Relaxed structures from a DFT study of interstitial H near the interface of Al2O3 on 4H-SiC(0001)

They can include metastable forms and reference structures, such as a clean host or a free molecule. Learned potentials proposed many of the starting structures, and made any amorphous part.

A periodic cell (Al100C150H9O162Si150, charge -1), relaxed in HSE06:
571
Lattice="10.6706 11.0892 0 -11.5242 11.0892 0 0.2194 0.2714 24.2736" pbc="T T T"
C -3.358 11.878 0.127
C 7.74 11.877 0.126
C -0.782 3.074 0.224
C -3.794 3.737 0.216
C -4.623 6.648 0.229
C 0.427 8.2 0.208
C -5.522 9.619 0.187
C 5.577 9.619 0.185
C -1.208 14.163 0.228
C -4.22 14.827 0.219
C -7.251 15.519 0.18
C 3.845 15.519 0.184
C -5.047 17.737 0.229
C 0 19.289 0.212
C 0.046 0.081 0.29
C -7.677 7.509 0.283
C 3.421 7.509 0.277
C -2.429 8.904 0.255
C -8.519 10.472 0.277
C 2.578 10.471 0.272
C -0.381 11.172 0.289
C -6.36 12.599 0.323
C 4.737 12.599 0.323
C -2.855 19.992 0.257
C 2.205 2.328 0.372
C 1.281 5.228 0.367
C -1.647 5.97 0.428
C 1.778 13.417 0.375
C 0.855 16.317 0.372
C -2.073 17.059 0.432
Si -2.501 2.512 0.797
Si -6.368 6.183 0.776
Si 4.73 6.183 0.773
Si -4.213 8.393 0.798
Si 6.885 8.393 0.798
Si -5.05 11.346 0.813
Si 6.048 11.346 0.811
Si -2.927 13.601 0.799
Si 0.45 1.831 0.885
Si -3.376 5.441 0.907
Si 1.694 7.007 0.87
Si -7.186 9.202 0.911
Si 3.911 9.202 0.906
Si -10.233 9.891 0.89
Si 0.864 9.892 0.885
Si -2.106 10.672 0.861
Si 8.991 10.672 0.861
Si 0.023 12.92 0.89
Si -5.926 14.351 0.853
Si 5.172 14.351 0.853
Si -3.802 16.53 0.91
Si 1.268 18.096 0.874
Si 2.626 4.047 1.003
Si -1.193 7.692 0.993
Si -8.044 12.154 0.991
Si 3.053 12.152 0.99
Si 2.199 15.135 1.008
Si -1.619 18.781 0.994
Si -0.4 4.733 1.058
Si -0.826 15.821 1.06
C -2.505 2.514 2.724
C -6.368 6.219 2.71
C 4.73 6.219 2.705
C -4.199 8.432 2.714
C 6.9 8.432 2.716
C -5.063 11.379 2.729
C 6.035 11.379 2.727
C -2.932 13.604 2.728
C 0.484 1.796 2.776
C 2.611 4.018 2.844
C -3.373 5.464 2.786
C 1.744 6.962 2.772
C -1.223 7.7 2.843
C -7.215 9.2 2.782
C 3.884 9.2 2.776
C -10.19 9.918 2.779
C 0.907 9.92 2.771
C -2.082 10.662 2.755
C 9.016 10.661 2.757
C -8.059 12.142 2.832
C 3.038 12.141 2.831
C 0.058 12.886 2.781
C -5.929 14.352 2.755
C 5.169 14.352 2.755
C -3.798 16.553 2.793
C 1.317 18.05 2.778
C -1.649 18.789 2.846
C -0.386 4.734 2.884
C 2.184 15.108 2.852
C -0.812 15.823 2.889
Si -1.235 1.297 3.396
Si -2.11 4.228 3.432
Si -5.084 4.99 3.395
Si 3.041 5.751 3.416
Si -2.945 7.196 3.409
Si -5.918 7.942 3.362
Si 5.178 7.942 3.361
Si -8.917 8.685 3.415
Si 2.18 8.688 3.41
Si -0.802 9.436 3.419
Si -3.787 10.155 3.381
Si 7.31 10.155 3.38
Si -6.76 10.906 3.419
Si 4.338 10.904 3.417
Si -9.775 11.641 3.422
Si 1.322 11.638 3.425
Si -1.662 12.385 3.398
Si -4.639 13.111 3.37
Si 6.46 13.111 3.369
Si -7.62 13.875 3.442
Si 3.48 13.871 3.44
Si -2.534 15.316 3.436
Si -5.513 16.079 3.392
Si 2.615 16.842 3.42
Si -3.371 18.287 3.41
Si -1.231 20.524 3.421
Si 0.906 3.504 3.461
Si 0.055 6.473 3.466
Si 0.478 14.592 3.466
Si -0.372 17.561 3.465
C -1.231 1.297 5.294
C 0.912 3.501 5.327
C -2.1 4.239 5.308
C -5.078 4.993 5.29
C 3.046 5.735 5.298
C 0.056 6.468 5.335
C -2.948 7.205 5.292
C -5.925 7.945 5.27
C 5.174 7.944 5.269
C -8.913 8.682 5.305
C 2.187 8.69 5.293
C -0.801 9.439 5.298
C -3.791 10.158 5.279
C 7.307 10.158 5.278
C -6.775 10.904 5.302
C 4.324 10.903 5.3
C -9.768 11.639 5.307
C 1.328 11.636 5.31
C -1.659 12.387 5.295
C -4.647 13.116 5.276
C 6.452 13.114 5.274
C -7.629 13.867 5.321
C 3.473 13.862 5.319
C 0.482 14.592 5.338
C -2.52 15.329 5.319
C -5.506 16.082 5.287
C 2.615 16.827 5.31
C -0.372 17.556 5.337
C -3.369 18.295 5.3
C -1.229 20.523 5.306
Si 0.478 1.781 5.939
Si -0.384 4.727 5.936
Si -3.365 5.485 5.941
Si -6.346 6.226 5.927
Si 4.747 6.226 5.926
Si 1.775 6.966 5.935
Si -1.24 7.713 5.922
Si -4.222 8.436 5.92
Si 6.873 8.438 5.918
Si -7.202 9.176 5.923
Si 3.893 9.176 5.923
Si -2.086 10.659 5.921
Si 9.009 10.662 5.919
Si -5.067 11.39 5.915
Si 6.029 11.391 5.914
Si -8.059 12.138 5.929
Si 3.038 12.131 5.929
Si 0.051 12.864 5.941
Si -2.949 13.607 5.928
Si 8.149 13.61 5.928
Si -5.918 14.357 5.923
Si 5.185 14.357 5.922
Si 2.192 15.096 5.94
Si -0.807 15.825 5.946
Si -3.799 16.571 5.924
Si 1.336 18.049 5.946
Si -1.661 18.795 5.928
Si 0.48 21.003 5.932
Si 2.61 4.017 5.958
Si 0.905 9.905 5.95
C 0.484 1.767 7.819
C 2.593 4.029 7.837
C -0.398 4.68 7.783
C -3.338 5.497 7.816
C 4.763 6.225 7.813
C 1.825 6.973 7.78
C -1.27 7.743 7.77
C -4.236 8.442 7.806
C 6.873 8.439 7.805
C -7.212 9.179 7.816
C 3.9 9.186 7.816
C 0.904 9.879 7.828
C -2.094 10.671 7.804
C 9.007 10.66 7.803
C -5.08 11.39 7.799
C 6.021 11.387 7.798
C -8.063 12.14 7.81
C 3.038 12.132 7.809
C 0.054 12.862 7.821
C -2.954 13.612 7.814
C 8.139 13.602 7.814
C -5.915 14.364 7.808
C 5.19 14.361 7.807
C 2.192 15.092 7.823
C -0.804 15.825 7.826
C -3.784 16.578 7.804
C 4.326 17.316 7.814
C 1.335 18.039 7.828
C -1.658 18.797 7.803
C 0.483 20.992 7.814
Si 2.19 2.301 8.444
Si -0.817 2.993 8.423
Si 4.308 4.503 8.436
Si 3.48 7.458 8.441
Si -2.527 8.941 8.428
Si 8.578 8.935 8.434
Si -8.488 10.421 8.449
Si 2.597 10.405 8.449
Si -0.365 11.116 8.432
Si -3.384 11.883 8.437
Si 7.712 11.882 8.437
Si -6.35 12.635 8.421
Si 4.751 12.632 8.42
Si 1.767 13.363 8.444
Si -1.24 14.089 8.433
Si 3.906 15.588 8.435
Si -2.082 17.077 8.441
Si 0.049 19.268 8.448
Si -0.798 22.222 8.431
Si 1.244 5.315 8.488
Si -1.564 6.012 8.467
Si -4.621 6.707 8.452
Si 0.454 8.071 8.481
Si -5.504 9.665 8.456
Si 5.597 9.669 8.456
Si -4.214 14.871 8.452
Si 6.898 14.883 8.453
Si 0.906 16.313 8.458
Si -5.061 17.8 8.451
Si 3.042 18.542 8.451
H 0.07 6.458 9.05
C -0.827 2.988 10.309
C -1.662 6.003 10.345
C -4.637 6.71 10.339
C 3.46 7.45 10.346
C -2.528 8.945 10.312
C 8.573 8.941 10.311
C -0.37 11.125 10.318
C -3.408 11.877 10.333
C 7.691 11.874 10.334
C -6.348 12.647 10.293
C 4.752 12.645 10.293
C -1.254 14.081 10.312
C -7.192 15.582 10.334
C 3.904 15.581 10.33
C -2.066 17.095 10.312
C -5.055 17.797 10.336
C 3.026 18.537 10.347
C 0.056 19.255 10.341
C -0.796 22.207 10.313
C 1.337 5.201 10.4
C 0.49 8.191 10.383
C -5.516 9.66 10.361
C 5.588 9.66 10.364
C -8.489 10.429 10.355
C 2.613 10.433 10.358
C -9.325 13.372 10.359
C 1.772 13.374 10.354
C -4.198 14.893 10.368
C 6.897 14.891 10.373
C 0.902 16.297 10.363
Si 0.472 1.768 10.892
Si 2.63 4.006 10.949
Si -0.413 4.731 10.949
Si 4.763 6.226 10.935
Si -7.223 9.17 10.95
Si 3.876 9.17 10.95
Si -2.099 10.659 10.898
Si 8.999 10.659 10.898
Si 0.046 12.855 10.893
Si -2.97 13.597 10.892
Si 8.132 13.598 10.892
Si -5.899 14.363 10.911
Si 5.202 14.359 10.91
Si 2.203 15.095 10.939
Si -0.836 15.817 10.936
Si 4.336 17.314 10.936
Si 0.479 20.975 10.946
Si -3.321 5.551 11.045
Si 1.752 6.926 10.974
Si -1.24 7.729 10.966
Si -4.224 8.427 10.991
Si 6.875 8.425 10.991
Si 0.91 9.899 10.964
Si -5.123 11.388 10.973
Si 5.978 11.388 10.974
Si -8.036 12.162 10.955
Si 3.066 12.16 10.952
Si -3.737 16.638 11.029
Si 1.326 18.013 10.96
Si -1.667 18.817 10.952
H 0.491 1.713 12.368
H 4.738 6.199 12.427
H 0.07 12.815 12.37
H 4.297 17.285 12.427
O -0.536 4.643 12.532
O -2.024 10.743 12.535
O 9.078 10.732 12.534
O -0.949 15.75 12.518
O 2.801 4.018 12.635
O 1.852 6.885 12.642
O -1.362 7.915 12.624
O -4.194 8.299 12.591
O 6.916 8.29 12.59
O -7.352 9.26 12.605
O 3.756 9.267 12.606
O 0.898 9.728 12.619
O -5.351 11.437 12.604
O 5.752 11.446 12.608
O -7.885 12.252 12.635
O 3.214 12.259 12.633
O -3.086 13.537 12.557
O 8.016 13.527 12.56
O -5.898 14.288 12.586
O 5.197 14.286 12.586
O 2.364 15.112 12.622
O 1.409 17.966 12.625
O -1.776 18.991 12.607
O 0.459 20.773 12.592
O -3.127 5.724 12.678
O -3.521 16.804 12.659
Al -2.998 7.432 13.548
Al -6.856 10.835 13.463
Al 4.244 10.838 13.468
Al -7.479 14.016 13.545
Al 3.617 14.007 13.538
Al -3.409 18.518 13.545
Al -1.735 4.075 13.668
Al 2.023 8.499 13.667
Al -0.958 9.446 13.686
Al -1.97 12.137 13.743
Al 9.137 12.127 13.741
Al 6.484 13.443 13.74
Al -4.616 13.458 13.745
Al -2.162 15.186 13.654
Al 1.589 19.58 13.659
Al -1.361 20.526 13.674
Al 2.562 5.428 13.927
Al 2.129 16.505 13.923
O -0.768 2.601 14.147
O -1.201 13.704 14.136
O -0.657 11.117 14.432
O 10.468 11.11 14.412
O -3.355 3.762 14.589
O -2.417 8.914 14.619
O -8.38 10.135 14.596
O 2.727 10.131 14.603
O -3.574 12.124 14.599
O 7.533 12.112 14.599
O -6.378 13.061 14.636
O 4.716 13.05 14.633
O -3.781 14.866 14.584
O -2.821 19.992 14.611
O 3.943 4.405 14.732
O 2.882 7.088 14.732
O 3.51 15.482 14.723
O 2.449 18.168 14.72
O 0.479 8.806 14.776
O 0.054 19.873 14.769
Al -10.018 11.025 14.873
Al 1.065 11.001 14.854
O -9.511 12.737 14.905
O 1.571 12.719 14.89
O 1.275 4.54 14.958
O 0.845 15.621 14.954
Al 0.709 2.788 15.062
O -1.323 5.197 15.063
O -5.962 10.489 15.14
O 5.142 10.487 15.146
Al 0.276 13.867 15.055
O -1.749 16.304 15.051
O -3.456 6.819 15.245
O -3.886 17.91 15.236
Al -3.128 5.135 15.715
Al -3.555 16.229 15.715
Al -4.417 11.189 15.777
Al 6.685 11.188 15.781
Al 0.15 5.479 15.975
Al -0.277 16.565 15.972
Al -7.286 9.622 16.061
Al 3.815 9.618 16.066
Al -2.95 8.384 16.221
Al -6.789 12.463 16.234
Al 4.313 12.456 16.234
Al -3.371 19.472 16.214
Al -7.085 15.479 16.418
Al 4.01 15.472 16.411
Al 2.835 7.163 16.485
Al 2.409 18.25 16.476
O -0.139 2.393 16.647
O 0.965 6.894 16.608
Al 0.37 8.623 16.601
O -10.523 10.663 16.627
O 0.576 10.659 16.626
O -0.572 13.48 16.643
O 0.542 17.978 16.608
Al -0.055 19.707 16.593
O -6.574 8.012 16.823
O 4.527 8.01 16.828
O -8.794 8.88 16.846
O -5.302 15.464 16.765
O 5.792 15.461 16.761
O 2.307 8.88 16.857
O -3.739 10.019 16.897
O 7.366 10.015 16.894
O -5.132 12.473 16.894
O 5.971 12.473 16.894
O -7.635 11.123 17.027
O 3.468 11.12 17.034
O -7.481 13.858 17.133
O 3.614 13.853 17.127
O -1.396 8.463 17.155
O -1.818 19.548 17.153
O -2.219 5.065 17.323
O 3.247 5.534 17.269
O -2.637 16.158 17.317
O 2.822 16.621 17.26
Al -0.197 12.023 17.549
Al 0.231 0.939 17.561
O 0.345 4.708 17.638
O -0.079 15.793 17.633
O -3.812 7.453 17.717
Al -4.681 14.037 17.694
Al 6.419 14.038 17.693
O -4.235 18.539 17.712
Al -1.062 3.571 17.755
Al -1.488 14.659 17.754
Al -9.183 10.434 17.858
Al 1.917 10.438 17.858
O -3 13.719 18.087
O 8.1 13.717 18.09
Al -5.475 7.785 18.202
Al 5.627 7.784 18.203
Al 1.878 5.163 18.418
Al -2.467 6.476 18.361
O -9.687 12.177 18.384
O 1.407 12.182 18.378
Al 1.453 16.253 18.412
Al -2.888 17.566 18.359
O -1.445 11.237 18.541
O 9.652 11.231 18.543
O 0.577 9.058 18.632
Al -8.252 13.192 18.572
Al 2.844 13.191 18.569
O 0.153 20.149 18.632
Al -3.973 10.315 18.682
Al 7.127 10.313 18.681
O -5.552 9.483 18.893
O 5.547 9.483 18.891
Al -1.201 9.061 18.979
Al -1.626 20.153 18.977
O -0.475 2.627 19.246
O 2.371 3.546 19.203
O 1.945 14.637 19.199
O -8.397 9.983 19.346
O -0.907 13.726 19.251
O -1.287 7.236 19.421
O 2.694 9.993 19.353
Al -2.378 12.555 19.4
Al 8.72 12.552 19.401
O -5.365 14.55 19.364
O 5.732 14.55 19.363
O -1.709 18.325 19.421
O -5.744 6.461 19.516
O 5.36 6.461 19.517
O 6.944 11.9 19.549
O -6.929 12.274 19.485
O 4.168 12.276 19.484
O -2.904 9.31 19.616
O 8.193 9.304 19.614
O -4.157 11.903 19.55
O 1.694 6.428 19.686
Al -6.791 10.466 19.677
Al 4.306 10.466 19.675
O 1.269 17.515 19.683
O -2.974 5.515 19.769
Al 1.78 8.418 19.842
O -3.394 16.602 19.766
Al 1.352 19.507 19.845
Al -4.63 5.117 19.948
Al -5.051 16.206 19.948
Al 1.006 2.836 20.121
Al 0.579 13.927 20.118
Al -5.61 13.14 20.457
Al 5.484 13.142 20.458
O -7.728 8.119 20.624
O 3.377 8.124 20.613
Al -1.675 6.291 20.927
Al -2.096 17.379 20.926
O -0.89 9.698 20.966
O -1.319 20.786 20.965
Al -6.672 6.887 21.065
Al 4.426 6.889 21.064
O -10.012 12.457 21.054
O 1.084 12.459 21.05
O 0.678 4.177 21.2
O -1.915 12.243 21.204
O 9.185 12.244 21.205
O 0.256 15.266 21.203
Al 1.502 5.809 21.431
Al -2.583 9.191 21.416
Al 8.515 9.188 21.415
O -6.592 10.318 21.441
O 4.509 10.32 21.439
Al 1.079 16.898 21.431
O 1.368 9.081 21.528
Al -0.377 11.353 21.5
Al 10.721 11.35 21.501
O 0.939 20.181 21.528
O 3.423 5.469 21.609
O -7.106 13.642 21.613
O 3.988 13.643 21.613
O 2.995 16.557 21.611
O -0.08 6.842 21.733
O -2.821 7.402 21.715
O -0.501 17.933 21.733
O -3.245 18.488 21.713
O -4.655 5.147 21.785
O -4.322 13.429 21.793
O 6.773 13.428 21.791
O -5.076 16.236 21.784
O -5.373 7.873 21.859
O 5.729 7.872 21.858
O -1.855 4.696 22.017
Al 3.026 9.328 22.047
O -3.837 10.358 21.973
O 7.263 10.356 21.971
O -2.277 15.785 22.019
Al -8.074 9.327 22.053
Al -8.542 12.531 22.137
Al 2.551 12.533 22.137
Al -3.271 12.03 22.386
Al 7.826 12.029 22.385
Al -3.444 3.957 22.525
Al -0.012 8.524 22.533
Al -5.352 9.591 22.497
Al 5.747 9.59 22.496
Al -3.867 15.046 22.527
Al -0.438 19.616 22.535
Al -4.215 6.785 22.576
Al -7.585 15.152 22.627
Al 3.512 15.152 22.63
Al -4.638 17.873 22.576
Al -0.262 4.22 22.744
Al -0.684 15.306 22.745
O -8.34 10.962 23.049
O 2.757 10.963 23.044
O -7.566 8.056 23.146
O 3.536 8.057 23.139
O -1.743 9.146 23.131
O -0.046 11.443 23.15
O -2.17 20.229 23.132
O 2.608 2.815 23.191
O 1.224 5.265 23.227
O -11.143 11.426 23.151
O 2.18 13.905 23.194
O 0.798 16.355 23.231
H -6.166 12.866 23.503
H 4.932 12.865 23.503
H -1.376 6.29 23.614
H -1.801 17.377 23.618
